Relaxed structures: InSb/Zn0.0625Cd0.9375Te on InSb(110)

Each layer is strained to the substrate's lattice, and an alloy is one quasirandom cell.

Bulk Zn0.0625Cd0.9375Te, strained in its (110) plane (Zn0.0625Cd0.9375Te), relaxed in r2SCAN+rVV10:
{"group": "Pmm2", "cell": {"a": 9.156, "b": 9.231, "c": 13.054}, "sites": [["Cd", "1a", 0, 0, 0.4996], ["Cd", "1b", 0, 0.5, 0.5003], ["Cd", "1b", 0, 0.5, 0.9987], ["Cd", "1c", 0.5, 0, 0.0004], ["Cd", "1c", 0.5, 0, 0.4989], ["Cd", "1d", 0.5, 0.5, 0.4997], ["Cd", "1d", 0.5, 0.5, 0.9996], ["Cd", "4i", 0.2469, 0.2482, 0.7522], ["Cd", "4i", 0.2482, 0.247, 0.2471], ["Te", "2e", 0.2384, 0, 0.1178], ["Te", "2e", 0.25, 0, 0.6255], ["Te", "2f", 0.2492, 0.5, 0.6278], ["Te", "2f", 0.2498, 0.5, 0.1252], ["Te", "2g", 0, 0.2383, 0.8829], ["Te", "2g", 0, 0.25, 0.3752], ["Te", "2h", 0.5, 0.2492, 0.3729], ["Te", "2h", 0.5, 0.2499, 0.8755], ["Zn", "1a", 0, 0, 0.9998]]}

A superlattice of the two layers (30 Cd, 32 In, 32 Sb, 32 Te and 2 Zn atoms), relaxed in r2SCAN:
128
Lattice="9.2306 0 0 0 13.054 0 0 0 36.7735" pbc="T T T"
Sb 2.307 4.932 1.143
Sb 6.924 4.932 1.143
Sb 2.309 11.459 1.139
Sb 6.921 11.459 1.139
In 0 0.004 1.243
In 4.615 0.005 1.264
In 0 6.53 1.269
In 4.615 6.53 1.258
Sb 0 1.733 3.474
Sb 4.615 1.737 3.484
In 2.307 3.369 3.479
In 6.924 3.369 3.479
Sb 0 8.267 3.484
Sb 4.615 8.265 3.48
In 2.308 9.901 3.478
In 6.923 9.901 3.478
In 0 0.092 5.781
In 4.615 0.091 5.779
Sb 2.307 4.984 5.795
Sb 6.924 4.984 5.795
In 0 6.617 5.779
In 4.615 6.617 5.78
Sb 2.308 11.514 5.793
Sb 6.923 11.515 5.793
Sb 0 1.715 8.098
Sb 4.615 1.721 8.084
In 2.306 3.348 8.098
In 6.925 3.348 8.098
Sb 4.615 8.25 8.089
Sb 0 8.251 8.082
In 2.308 9.881 8.096
In 6.923 9.881 8.096
In 0 0.088 10.415
In 4.615 0.087 10.386
Sb 2.306 4.984 10.4
Sb 6.924 4.984 10.4
In 0 6.613 10.381
In 4.615 6.611 10.391
Sb 2.309 11.509 10.404
Sb 6.922 11.509 10.404
Sb 0 1.729 12.722
Sb 4.615 1.73 12.681
In 2.309 3.361 12.713
In 6.922 3.361 12.713
Sb 0 8.242 12.684
Sb 4.615 8.226 12.71
In 2.312 9.866 12.703
In 6.919 9.866 12.703
In 0 0.109 15.041
In 4.615 0.108 14.987
Sb 2.302 4.987 15.027
Sb 6.929 4.987 15.027
In 0 6.629 14.999
In 4.615 6.631 15.049
Sb 2.307 11.532 14.983
Sb 6.924 11.532 14.983
In 2.281 3.227 17.234
In 6.95 3.227 17.234
In 2.29 9.83 17.221
In 6.94 9.83 17.221
Sb 4.615 1.666 17.32
Sb 0 8.208 17.321
Sb 0 1.58 17.448
Sb 4.615 8.248 17.357
Cd 0 6.511 19.518
Cd 4.615 6.521 19.533
Zn 0 13.035 19.546
Cd 4.615 13.027 19.52
Te 2.309 4.844 19.598
Te 6.921 4.844 19.598
Te 2.202 11.467 19.587
Te 7.029 11.467 19.587
Te 0 1.451 21.787
Cd 2.291 9.72 21.84
Cd 6.94 9.72 21.84
Te 4.615 1.536 21.883
Cd 2.284 3.127 21.859
Cd 6.946 3.127 21.859
Te 0 8.069 21.883
Te 4.615 8.103 21.885
Te 2.301 4.785 24.157
Te 6.93 4.785 24.157
Cd 0 6.429 24.18
Cd 4.615 6.438 24.18
Te 2.306 11.343 24.154
Te 6.925 11.343 24.154
Cd 0 12.975 24.177
Cd 4.615 12.962 24.182
Te 4.615 1.551 26.472
Cd 2.28 3.144 26.466
Cd 6.951 3.144 26.466
Te 0 8.08 26.469
Te 4.615 8.113 26.472
Cd 2.291 9.736 26.476
Cd 6.94 9.736 26.476
Te 0 1.457 26.563
Te 2.309 4.815 28.743
Te 6.922 4.815 28.743
Te 2.201 11.441 28.739
Te 7.03 11.441 28.74
Zn 0 12.963 28.741
Cd 0 6.442 28.767
Cd 4.615 6.45 28.756
Cd 4.615 12.955 28.764
Te 0 1.447 30.917
Cd 2.281 3.13 31.007
Cd 6.949 3.13 31.007
Te 4.615 8.123 31.032
Cd 2.289 9.741 31.004
Cd 6.942 9.741 31.004
Te 4.615 1.537 31.066
Te 0 8.084 31.062
Te 2.305 4.781 33.305
Te 6.926 4.781 33.305
Cd 0 6.412 33.345
Cd 4.615 6.419 33.302
Te 2.306 11.326 33.34
Te 6.924 11.326 33.34
Cd 0 12.953 33.298
Cd 4.615 12.946 33.362
Te 0 1.575 35.605
Te 4.615 1.582 35.645
Te 0 8.092 35.639
Te 4.615 8.082 35.619
Cd 2.304 3.255 35.7
Cd 6.926 3.255 35.7
Cd 2.31 9.763 35.708
Cd 6.92 9.763 35.708
